Relaxed structures from a DFT study of Ni on Si's site at the 30° Shockley partial in Si (Fd-3m)

They can include metastable forms and reference structures, such as a clean host or a free molecule. Learned potentials proposed many of the starting structures, and made any amorphous part.

The defect in the dipole's cell (NiSi575), relaxed in r2SCAN:
576
Lattice="20.5541 -18.8822 0.9265 19.5229 18.8822 -0.7957 0 0 15.3992" pbc="T T T"
Si 11.993 9.035 -0.328
Si 27.571 9.825 -0.254
Si 16.501 5.891 -0.156
Si 25.389 6.669 -0.165
Si 25.366 9.019 -0.179
Si 14.231 9.82 -0.212
Si 14.256 12.192 -0.199
Si 16.553 3.534 -0.087
Si 23.236 3.529 -0.065
Si 23.179 5.882 -0.121
Si 18.728 6.667 -0.125
Si 18.709 9.024 -0.144
Si 20.933 9.806 -0.135
Si 20.94 12.163 -0.109
Si 23.16 12.949 -0.131
Si 16.502 12.954 -0.126
Si 16.554 15.312 -0.056
Si 23.192 15.306 -0.067
Si 21.027 2.74 -0.044
Si 18.796 16.102 -0.026
Si 12.382 -0.409 0.142
Si 18.925 -0.397 0.082
Si 14.554 0.39 0.068
Si 21.133 0.386 0.064
Si 25.776 -2.745 0.247
Si 12.425 -2.777 0.268
Si 10.291 -6.033 0.442
Si 10.286 -3.724 0.44
Si 30.366 -3.392 0.396
Si 30.347 -5.803 0.478
Si 8.051 -6.725 0.561
Si 5.876 -2.772 0.672
Si 32.664 -2.567 0.651
Si 5.945 -0.39 0.848
Si 3.778 0.41 0.94
Si 39.517 -0.412 1.072
Si 37.314 0.387 1.114
Si 4.059 2.764 1.163
Si 6.329 3.532 1.242
Ni 32.796 -0.42 1.344
Si 6.377 5.898 1.317
Si 33.12 3.613 1.463
Si 33.136 5.951 1.495
Si 8.627 6.655 1.512
Si 28.708 6.715 1.625
Si 28.693 9.054 1.641
Si 10.878 9.859 1.565
Si 9.184 -0.622 1.719
Si 10.95 2.696 1.678
Si 30.93 2.84 1.71
Si 13.137 5.883 1.674
Si 26.513 5.894 1.748
Si 15.356 9.037 1.725
Si 13.175 3.518 1.759
Si 26.563 3.539 1.803
Si 19.847 5.88 1.809
Si 15.367 6.673 1.752
Si 22.065 6.663 1.803
Si 22.041 9.016 1.787
Si 17.591 9.811 1.776
Si 24.257 9.799 1.754
Si 24.256 12.149 1.776
Si 17.606 12.17 1.802
Si 19.836 12.954 1.823
Si 24.503 0.39 1.944
Si 17.685 2.745 1.861
Si 24.364 2.744 1.859
Si 19.903 3.526 1.868
Si 19.883 15.311 1.893
Si 22.109 16.106 1.88
Si 15.603 -0.399 2.041
Si 22.292 -0.4 1.979
Si 28.982 -0.366 1.969
Si 11.246 0.369 2.038
Si 17.81 0.392 2.003
Si 17.949 -16.129 2.105
Si 20.176 -15.323 2.083
Si 20.188 -3.534 2.111
Si 15.73 -2.753 2.129
Si 22.408 -2.753 2.115
Si 20.233 -12.966 2.156
Si 15.822 -12.157 2.213
Si 22.465 -12.179 2.168
Si 15.825 -9.808 2.236
Si 22.489 -9.818 2.196
Si 18.04 -9.026 2.196
Si 24.723 -9.037 2.24
Si 18.021 -6.672 2.181
Si 24.721 -6.673 2.216
Si 13.575 -5.905 2.247
Si 20.239 -5.889 2.169
Si 13.531 -3.551 2.195
Si 26.935 -3.518 2.204
Si 26.957 -5.882 2.29
Si 9.171 -2.882 2.331
Si 29.173 -2.695 2.279
Si 29.205 -9.842 2.393
Si 11.392 -9.065 2.358
Si 11.379 -6.727 2.377
Si 31.452 -6.633 2.441
Si 6.944 -5.955 2.504
Si 6.962 -3.616 2.547
Si 31.098 0.605 2.458
Si 33.681 -5.824 2.609
Si 33.724 -3.414 2.655
Si 7.251 0.368 2.696
Si 36.001 -2.748 2.793
Si 2.703 -0.407 2.857
Si 0.508 0.398 2.906
Si 36.124 -0.384 2.983
Si 33.905 0.458 3.125
Si 7.475 2.708 3.149
Si 34.169 2.8 3.369
Si 32.032 6.718 3.443
Si 9.747 3.437 3.533
Si 9.754 5.83 3.471
Si 11.993 9.042 3.518
Si 29.803 3.717 3.582
Si 29.794 6.026 3.563
Si 11.989 6.657 3.569
Si 14.224 9.846 3.622
Si 27.586 9.811 3.593
Si 14.238 12.23 3.629
Si 14.32 2.737 3.725
Si 27.668 2.771 3.733
Si 16.497 5.886 3.692
Si 23.189 5.881 3.726
Si 18.724 6.665 3.724
Si 25.4 6.673 3.679
Si 18.709 9.023 3.703
Si 25.373 9.023 3.669
Si 20.933 9.807 3.713
Si 20.946 12.165 3.736
Si 16.489 12.971 3.719
Si 23.169 12.951 3.715
Si 27.765 0.406 3.842
Si 21.036 2.741 3.801
Si 16.547 3.527 3.764
Si 23.244 3.527 3.78
Si 16.539 15.332 3.794
Si 23.214 15.309 3.776
Si 18.778 16.112 3.827
Si 18.967 -0.395 3.918
Si 25.575 -0.397 3.903
Si 14.443 0.387 3.948
Si 21.174 0.388 3.898
Si 21.265 -16.118 3.999
Si 23.51 -15.322 4.021
Si 19.064 -2.749 4.025
Si 12.229 -0.427 4.047
Si 16.871 -15.315 4.055
Si 16.911 -12.957 4.121
Si 23.572 -12.962 4.095
Si 19.133 -12.172 4.09
Si 19.147 -9.814 4.118
Si 21.372 -9.032 4.118
Si 21.359 -6.674 4.101
Si 16.908 -5.891 4.107
Si 23.587 -5.894 4.126
Si 16.855 -3.538 4.053
Si 23.544 -3.537 4.059
Si 12.419 -2.773 4.125
Si 25.771 -2.744 4.094
Si 25.816 -12.186 4.158
Si 25.846 -9.818 4.179
Si 14.717 -9.028 4.172
Si 14.697 -6.678 4.16
Si 28.1 -6.654 4.244
Si 12.512 -9.832 4.256
Si 28.087 -9.035 4.292
Si 10.248 -5.914 4.298
Si 30.337 -5.827 4.337
Si 10.228 -3.553 4.302
Si 30.358 -3.437 4.276
Si 8.049 -6.724 4.411
Si 5.917 -2.792 4.513
Si 32.633 -2.688 4.63
Si 6.124 -0.429 4.634
Si 3.914 0.392 4.74
Si 39.431 -0.399 4.925
Si 30.921 0.653 4.879
Si 37.215 0.408 4.978
Si 4.077 2.755 5.001
Si 32.97 -0.372 5.112
Si 6.341 3.52 5.075
Si 6.383 5.888 5.157
Si 33.124 3.648 5.31
Si 30.923 2.911 5.447
Si 33.137 5.977 5.358
Si 8.63 6.647 5.358
Si 10.876 9.847 5.418
Si 10.923 2.682 5.542
Si 13.127 5.873 5.524
Si 28.701 6.726 5.524
Si 28.691 9.062 5.516
Si 13.16 3.504 5.612
Si 26.506 5.9 5.605
Si 15.36 6.672 5.594
Si 22.067 6.662 5.648
Si 15.351 9.04 5.56
Si 22.042 9.015 5.633
Si 17.589 9.81 5.62
Si 24.257 9.797 5.603
Si 24.253 12.146 5.628
Si 17.606 12.17 5.639
Si 28.969 -0.351 5.748
Si 17.69 2.745 5.705
Si 24.354 2.745 5.716
Si 19.907 3.526 5.714
Si 26.549 3.547 5.654
Si 19.85 5.88 5.654
Si 19.838 12.955 5.665
Si 19.891 15.313 5.73
Si 22.118 16.108 5.717
Si 15.638 -0.399 5.846
Si 22.271 -0.4 5.849
Si 17.835 0.393 5.823
Si 24.475 0.391 5.827
Si 20.17 -15.322 5.938
Si 17.936 -16.116 5.966
Si 20.23 -12.963 6.007
Si 22.461 -12.175 6.021
Si 22.487 -9.815 6.047
Si 18.043 -9.021 6.048
Si 18.02 -6.669 6.035
Si 20.238 -5.888 6.021
Si 13.538 -3.554 6.043
Si 20.186 -3.533 5.962
Si 15.736 -2.753 5.97
Si 22.405 -2.753 5.965
Si 11.091 0.349 5.988
Si 15.828 -12.147 6.064
Si 15.827 -9.8 6.089
Si 24.721 -9.034 6.092
Si 24.719 -6.671 6.067
Si 13.58 -5.907 6.09
Si 26.953 -5.879 6.139
Si 26.927 -3.511 6.059
Si 29.161 -2.688 6.129
Si 29.203 -9.851 6.243
Si 11.391 -9.065 6.187
Si 11.382 -6.729 6.179
Si 31.448 -6.652 6.302
Si 9.146 -2.875 6.309
Si 6.939 -5.959 6.358
Si 6.945 -3.621 6.424
Si 33.692 -5.885 6.495
Si 33.728 -3.516 6.567
Si 2.749 -0.403 6.641
Si 7.087 0.393 6.647
Si 35.992 -2.76 6.662
Si 0.547 0.4 6.7
Si 36.155 -0.398 6.934
Si 9.14 -0.621 6.96
Si 7.444 2.723 7.019
Si 33.963 0.43 7.095
Si 34.159 2.791 7.205
Si 9.745 5.83 7.325
Si 32.027 6.732 7.304
Si 9.73 3.441 7.389
Si 29.841 3.578 7.434
Si 29.825 5.931 7.419
Si 11.984 6.649 7.42
Si 11.993 9.029 7.368
Si 27.571 9.826 7.446
Si 16.502 5.892 7.536
Si 25.388 6.672 7.533
Si 18.709 9.023 7.549
Si 25.366 9.021 7.52
Si 14.234 9.81 7.479
Si 14.261 12.176 7.49
Si 14.334 2.738 7.571
Si 27.66 2.773 7.58
Si 16.554 3.534 7.608
Si 23.233 3.529 7.633
Si 23.178 5.882 7.577
Si 18.729 6.667 7.57
Si 20.933 9.806 7.561
Si 20.94 12.163 7.584
Si 23.16 12.949 7.565
Si 16.503 12.951 7.568
Si 16.56 15.309 7.638
Si 23.194 15.306 7.628
Si 25.632 -0.394 7.746
Si 27.836 0.426 7.67
Si 21.026 2.74 7.653
Si 18.802 16.104 7.673
Si 21.278 -16.118 7.841
Si 12.382 -0.41 7.841
Si 18.928 -0.396 7.778
Si 14.556 0.39 7.767
Si 21.136 0.387 7.757
Si 16.858 -15.311 7.916
Si 23.52 -15.327 7.86
Si 23.577 -12.967 7.939
Si 19.131 -12.173 7.943
Si 16.848 -3.535 7.905
Si 23.538 -3.535 7.91
Si 19.057 -2.749 7.877
Si 25.764 -2.745 7.946
Si 16.909 -12.955 7.976
Si 25.82 -12.195 8.002
Si 19.148 -9.815 7.968
Si 25.845 -9.826 8.026
Si 14.711 -9.029 8.026
Si 21.372 -9.032 7.97
Si 14.688 -6.679 8.015
Si 21.359 -6.674 7.952
Si 16.899 -5.889 7.96
Si 23.585 -5.893 7.976
Si 12.426 -2.778 7.968
Si 12.495 -9.808 8.114
Si 28.084 -9.042 8.14
Si 28.091 -6.661 8.093
Si 10.293 -6.036 8.145
Si 10.287 -3.726 8.141
Si 30.332 -3.445 8.132
Si 30.325 -5.836 8.19
Si 8.051 -6.724 8.261
Si 5.877 -2.773 8.369
Si 32.601 -2.713 8.5
Si 5.939 -0.391 8.54
Si 3.769 0.409 8.629
Si 39.552 -0.411 8.763
Si 37.367 0.397 8.813
Si 4.054 2.762 8.862
Si 6.325 3.527 8.941
Si 32.821 -0.381 9.005
Si 6.373 5.892 9.016
Si 33.117 3.609 9.172
Si 33.135 5.948 9.205
Si 8.623 6.645 9.212
Si 28.699 6.73 9.338
Si 28.689 9.065 9.349
Si 10.876 9.837 9.266
Si 9.18 -0.622 9.416
Si 10.949 2.694 9.377
Si 30.909 2.878 9.385
Si 13.137 5.879 9.372
Si 15.37 6.664 9.447
Si 15.361 9.024 9.417
Si 13.175 3.516 9.458
Si 26.548 3.549 9.506
Si 19.847 5.881 9.507
Si 26.506 5.902 9.451
Si 22.065 6.663 9.503
Si 22.04 9.017 9.485
Si 17.594 9.803 9.471
Si 24.256 9.8 9.454
Si 24.255 12.149 9.474
Si 17.613 12.161 9.493
Si 19.841 12.95 9.52
Si 17.685 2.747 9.56
Si 24.353 2.746 9.562
Si 19.904 3.526 9.568
Si 19.892 15.307 9.588
Si 22.115 16.105 9.577
Si 15.606 -0.398 9.741
Si 22.277 -0.4 9.682
Si 28.836 -0.376 9.662
Si 11.243 0.368 9.737
Si 17.814 0.394 9.702
Si 24.479 0.392 9.651
Si 17.961 -16.117 9.807
Si 20.185 -15.32 9.784
Si 20.184 -3.535 9.811
Si 15.732 -2.752 9.829
Si 22.401 -2.753 9.814
Si 20.238 -12.963 9.856
Si 15.822 -12.157 9.919
Si 22.467 -12.18 9.868
Si 15.824 -9.808 9.94
Si 22.487 -9.82 9.896
Si 18.04 -9.026 9.897
Si 24.719 -9.042 9.94
Si 18.02 -6.673 9.882
Si 24.711 -6.68 9.917
Si 13.575 -5.904 9.95
Si 20.237 -5.89 9.869
Si 13.533 -3.55 9.895
Si 26.905 -3.528 9.91
Si 26.942 -5.892 9.991
Si 9.17 -2.882 10.03
Si 29.127 -2.707 9.988
Si 30.897 0.615 9.98
Si 29.2 -9.855 10.093
Si 11.392 -9.065 10.071
Si 11.38 -6.726 10.083
Si 31.452 -6.664 10.145
Si 6.944 -5.956 10.204
Si 6.961 -3.616 10.247
Si 33.703 -5.914 10.332
Si 33.75 -3.552 10.394
Si 7.243 0.365 10.393
Si 36.017 -2.783 10.497
Si 2.714 -0.408 10.556
Si 0.524 0.396 10.609
Si 36.291 -0.43 10.722
Si 34.129 0.366 10.848
Si 7.472 2.705 10.849
Si 34.197 2.746 11.041
Si 9.745 3.432 11.233
Si 9.751 5.823 11.171
Si 32.036 6.697 11.159
Si 11.994 9.028 11.219
Si 29.797 3.712 11.277
Si 29.792 6.021 11.268
Si 11.988 6.647 11.27
Si 14.236 9.802 11.329
Si 27.584 9.813 11.301
Si 14.263 12.166 11.338
Si 14.32 2.738 11.425
Si 27.657 2.77 11.429
Si 16.497 5.886 11.394
Si 23.186 5.882 11.428
Si 18.725 6.664 11.424
Si 25.397 6.675 11.385
Si 18.709 9.022 11.403
Si 25.37 9.026 11.371
Si 20.933 9.806 11.413
Si 20.947 12.163 11.437
Si 16.504 12.94 11.419
Si 23.169 12.95 11.416
Si 21.034 2.742 11.505
Si 16.547 3.528 11.465
Si 23.242 3.528 11.486
Si 16.562 15.296 11.487
Si 23.215 15.308 11.477
Si 18.795 16.1 11.526
Si 18.966 -0.394 11.623
Si 25.535 -0.399 11.62
Si 14.444 0.387 11.647
Si 21.174 0.389 11.608
Si 27.705 0.405 11.556
Si 21.266 -16.119 11.702
Si 23.51 -15.324 11.724
Si 19.063 -2.749 11.727
Si 12.229 -0.426 11.747
Si 16.878 -15.324 11.759
Si 16.915 -12.966 11.823
Si 23.571 -12.965 11.797
Si 19.134 -12.176 11.791
Si 19.146 -9.819 11.819
Si 21.37 -9.035 11.819
Si 21.353 -6.678 11.803
Si 16.907 -5.893 11.809
Si 23.579 -5.899 11.827
Si 16.855 -3.539 11.754
Si 23.529 -3.542 11.761
Si 12.418 -2.772 11.825
Si 25.748 -2.747 11.798
Si 25.814 -12.191 11.859
Si 25.842 -9.823 11.878
Si 14.716 -9.032 11.876
Si 14.697 -6.682 11.863
Si 28.092 -6.665 11.94
Si 12.515 -9.847 11.966
Si 28.083 -9.044 11.991
Si 10.246 -5.911 12
Si 30.33 -5.848 12.031
Si 10.227 -3.55 12.003
Si 30.343 -3.462 11.965
Si 8.047 -6.722 12.115
Si 5.917 -2.792 12.214
Si 32.63 -2.756 12.305
Si 6.124 -0.429 12.337
Si 3.914 0.391 12.447
Si 30.958 0.592 12.434
Si 33.003 -0.446 12.742
Si 39.486 -0.414 12.651
Si 37.29 0.382 12.707
Si 4.077 2.754 12.704
Si 6.341 3.519 12.776
Si 6.383 5.887 12.858
Si 33.146 3.552 13.015
Si 30.934 2.843 13.103
Si 33.148 5.908 13.06
Si 8.629 6.645 13.058
Si 10.875 9.839 13.117
Si 10.922 2.682 13.243
Si 13.127 5.871 13.227
Si 28.706 6.713 13.232
Si 28.693 9.053 13.22
Si 13.159 3.503 13.313
Si 26.507 5.897 13.307
Si 15.362 6.664 13.303
Si 15.356 9.029 13.274
Si 22.04 9.016 13.336
Si 17.591 9.804 13.325
Si 24.255 9.798 13.305
Si 24.251 12.146 13.331
Si 17.612 12.163 13.348
Si 29 -0.358 13.401
Si 17.689 2.747 13.408
Si 24.357 2.744 13.421
Si 19.906 3.527 13.417
Si 26.555 3.544 13.358
Si 19.848 5.882 13.356
Si 22.065 6.663 13.35
Si 19.842 12.949 13.369
Si 19.894 15.307 13.436
Si 22.121 16.106 13.421
Si 15.637 -0.399 13.547
Si 17.834 0.394 13.526
Si 20.167 -15.326 13.644
Si 22.272 -0.401 13.565
Si 24.476 0.391 13.552
Si 17.937 -16.133 13.671
Si 20.229 -12.969 13.71
Si 22.46 -12.178 13.722
Si 22.486 -9.818 13.747
Si 18.038 -9.031 13.749
Si 18.017 -6.676 13.737
Si 20.235 -5.892 13.722
Si 13.537 -3.554 13.743
Si 20.183 -3.536 13.665
Si 15.736 -2.753 13.671
Si 22.401 -2.755 13.67
Si 11.09 0.35 13.688
Si 15.824 -12.169 13.765
Si 15.823 -9.816 13.79
Si 24.721 -9.036 13.792
Si 24.718 -6.673 13.766
Si 13.579 -5.907 13.79
Si 26.953 -5.88 13.835
Si 26.92 -3.514 13.751
Si 29.154 -2.691 13.811
Si 29.202 -9.854 13.942
Si 11.391 -9.067 13.886
Si 11.382 -6.73 13.879
Si 31.448 -6.661 13.995
Si 9.145 -2.871 14.009
Si 6.937 -5.956 14.06
Si 6.943 -3.619 14.127
Si 33.701 -5.931 14.178
Si 33.747 -3.575 14.23
Si 36.012 -2.796 14.34
Si 2.761 -0.406 14.359
Si 0.562 0.394 14.426
Si 7.088 0.395 14.35
Si 36.145 -0.438 14.608
Si 9.14 -0.619 14.662
Si 7.446 2.725 14.72
Si 33.884 0.192 14.853
Si 34.114 2.638 14.939
Si 9.746 5.832 15.026
Si 32.034 6.713 14.988
Si 9.732 3.443 15.09
Si 29.877 3.518 15.125
Si 29.842 5.887 15.112
Si 11.985 6.653 15.122
Si 14.333 2.738 15.272
Si 27.68 2.759 15.275
Si 27.923 0.418 15.373
Si 21.28 -16.119 15.545
Si 25.688 -0.393 15.453
Si 16.813 -15.372 15.618
Si 23.522 -15.324 15.563
Si 23.579 -12.963 15.64
Si 19.115 -12.194 15.643
Si 16.846 -3.536 15.605
Si 23.545 -3.534 15.61
Si 19.056 -2.75 15.578
Si 16.888 -12.997 15.676
Si 25.824 -12.19 15.703
Si 19.14 -9.83 15.668
Si 25.851 -9.817 15.726
Si 14.71 -9.034 15.722
Si 21.367 -9.039 15.669
Si 14.686 -6.683 15.713
Si 21.359 -6.678 15.652
Si 16.897 -5.891 15.659
Si 23.588 -5.894 15.676
Si 12.497 -9.822 15.804
Si 28.093 -9.029 15.838
Si 28.105 -6.641 15.788
